Relaxed structures: GaSe on WSTe

In the stack, the two sheets are strained by up to about 3% to share a cell.

The stack (Ga6S4Se6Te4W4), relaxed in r2SCAN+rVV10:
24
Lattice="6.5991 0 0 -3.2996 5.715 0 0 0 25.9029" pbc="T T F"
S 0 1.904 6.981
S 3.298 1.904 6.981
S -1.652 4.76 6.981
S 1.646 4.763 6.981
W 3.295 0 8.477
W 1.651 2.858 8.475
W 4.948 2.855 8.476
W 3.298 5.713 8.474
Te 0.004 1.903 10.387
Te 3.299 1.905 10.398
Te -1.655 4.757 10.395
Te 1.643 4.766 10.392
Se 2.517 0.175 14.16
Se -0.795 2.078 14.17
Se 2.516 3.975 14.164
Ga 0.315 0.171 15.302
Ga 3.612 2.076 15.311
Ga 0.314 3.983 15.304
Ga 0.312 0.171 17.742
Ga 3.611 2.076 17.744
Ga 0.312 3.981 17.742
Se 2.509 0.169 18.876
Se -0.79 2.075 18.875
Se 2.509 3.98 18.876
